Relaxed surfaces of V3Ta (Fm-3m)

Miller indices refer to the conventional cell with roughly a = 6.1 Å. A slab's termination, or an adsorbate's site, needn't be the most stable one. Unless it was free, the lattice is the bulk crystal's, which may come from another functional.

A (110) slab (7 Ta and 21 V atoms), relaxed in PBEsol:
28
Lattice="4.313 0 0 0 6.0995 0 0 0 27.8389" pbc="T T F"
Ta 0 3.05 7.467
V 0 0 7.637
V 2.156 1.523 7.584
V 2.156 4.576 7.584
V 0 1.54 9.582
V 2.156 3.05 9.574
V 0 4.559 9.582
Ta 2.156 0 9.653
V 0 0 11.778
V 2.156 1.531 11.782
Ta 0 3.05 11.762
V 2.156 4.568 11.782
Ta 2.156 0 13.919
V 0 1.521 13.919
V 2.156 3.05 13.919
V 0 4.578 13.919
V 0 0 16.061
V 2.156 1.531 16.057
Ta 0 3.05 16.077
V 2.156 4.568 16.057
Ta 2.156 0 18.186
V 0 1.54 18.257
V 2.156 3.05 18.265
V 0 4.559 18.257
V 0 0 20.202
V 2.156 1.523 20.255
V 2.156 4.576 20.255
Ta 0 3.05 20.372

A (100) slab (5 Ta and 15 V atoms), relaxed in PBEsol with the first 8 atoms held:
20
Lattice="4.313 0 0 0 4.313 0 0 0 28.6238" pbc="T T F"
V 0 0 12.025
Ta 2.156 2.156 12.025
V 2.156 0 13.549
V 0 2.156 13.549
Ta 0 0 15.074
V 2.156 2.156 15.074
V 2.156 0 16.599
V 0 2.156 16.599
V 2.156 0 7.62
V 0 2.156 7.62
V 2.156 2.156 8.942
Ta 0 0 8.965
V 2.156 0 10.465
V 0 2.156 10.465
Ta 2.156 2.156 18.132
V 0 0 18.183
V 2.156 0 19.695
V 0 2.156 19.695
V 2.156 2.156 20.958
Ta 0 0 21.106

A (210) slab (16 Ta and 48 V atoms), relaxed in PBEsol:
64
Lattice="6.0995 0 0 0 13.6388 0 0 0 25.8111" pbc="T T F"
V 1.575 2.074 7.767
V 4.525 2.074 7.767
Ta 3.05 0.009 8.199
V 0 0.127 8.319
Ta 0 6.996 8.307
V 3.05 6.857 8.392
V 1.539 4.927 8.825
V 4.561 4.927 8.825
V 1.468 11.683 8.883
V 4.632 11.683 8.883
Ta 3.05 9.641 9.377
V 3.05 2.74 9.506
V 0 9.693 9.547
Ta 0 2.814 9.557
V 1.528 0.7 10.203
V 4.571 0.7 10.203
V 1.54 7.537 10.165
V 4.559 7.537 10.165
V 0 5.524 10.794
V 3.05 12.241 10.84
Ta 3.05 5.484 10.87
Ta 0 12.289 10.917
V 1.539 10.243 11.486
V 4.56 10.243 11.486
V 1.533 3.433 11.588
V 4.566 3.433 11.588
Ta 3.05 1.353 12.247
Ta 0 8.229 12.237
V 3.05 8.211 12.202
V 0 1.367 12.263
V 1.507 6.165 12.9
V 4.592 6.165 12.9
V 1.542 12.93 12.911
V 4.557 12.93 12.911
V 3.05 4.089 13.548
Ta 0 4.102 13.564
V 0 10.884 13.609
Ta 3.05 10.865 13.574
V 1.516 2.022 14.224
V 4.583 2.022 14.224
V 1.511 8.851 14.325
V 4.589 8.851 14.325
Ta 3.05 6.805 14.894
Ta 0 13.61 14.941
V 0 6.853 14.971
V 3.05 13.57 15.017
V 1.521 4.755 15.608
V 4.578 4.755 15.608
V 1.509 11.558 15.646
V 4.59 11.558 15.646
Ta 3.05 2.642 16.254
V 0 2.715 16.305
V 3.05 9.402 16.264
Ta 0 9.453 16.434
V 1.582 7.411 16.928
V 4.517 7.411 16.928
V 1.511 0.528 16.987
V 4.589 0.528 16.987
V 0 12.237 17.419
V 3.05 5.329 17.492
Ta 3.05 12.098 17.504
Ta 0 5.446 17.612
V 1.475 3.382 18.044
V 4.625 3.382 18.044

A (331) slab (16 Ta and 48 V atoms), relaxed in PBEsol:
64
Lattice="4.313 0 0 0 18.7998 0 0 0 26.0945" pbc="T T F"
Ta 0 3.011 7.727
V 2.156 1.455 7.979
V 0 11.18 8.163
V 0 0.089 8.348
V 2.156 9.342 8.437
V 0 7.926 8.678
V 2.156 17.273 8.674
Ta 2.156 6.387 8.835
Ta 0 15.783 8.809
V 2.156 14.311 9.182
V 0 4.958 9.334
V 2.156 3.461 9.498
V 0 12.892 9.63
V 2.156 11.438 9.782
V 0 1.979 9.962
Ta 2.156 0.485 10.311
Ta 0 9.928 10.321
V 2.156 8.4 10.605
V 0 17.75 10.564
V 0 6.93 10.941
V 2.156 16.276 10.898
V 0 14.832 11.25
V 2.156 5.454 11.283
Ta 2.156 13.34 11.636
Ta 0 3.949 11.679
V 2.156 2.478 12.037
V 0 11.869 12.031
V 0 0.95 12.363
V 2.156 10.409 12.422
V 2.156 18.268 12.714
V 0 8.926 12.759
Ta 2.156 7.44 13.046
Ta 0 16.802 13.049
V 2.156 15.316 13.336
V 0 5.974 13.381
V 2.156 4.492 13.731
V 0 13.833 13.673
V 0 2.964 14.057
V 2.156 12.373 14.064
Ta 2.156 1.493 14.415
Ta 0 10.901 14.459
V 2.156 9.41 14.845
V 0 18.788 14.812
V 0 7.966 15.197
V 2.156 17.312 15.154
V 2.156 6.491 15.531
V 0 15.842 15.49
Ta 0 4.957 15.784
Ta 2.156 14.314 15.774
V 2.156 3.463 16.133
V 0 12.804 16.312
V 2.156 11.35 16.464
V 0 1.981 16.596
V 2.156 0.484 16.761
V 0 9.93 16.913
Ta 2.156 8.458 17.285
Ta 0 17.855 17.259
V 0 6.969 17.421
V 2.156 16.316 17.416
V 2.156 5.353 17.747
V 0 14.9 17.657
V 2.156 13.062 17.932
V 0 3.987 18.115
Ta 2.156 2.431 18.368
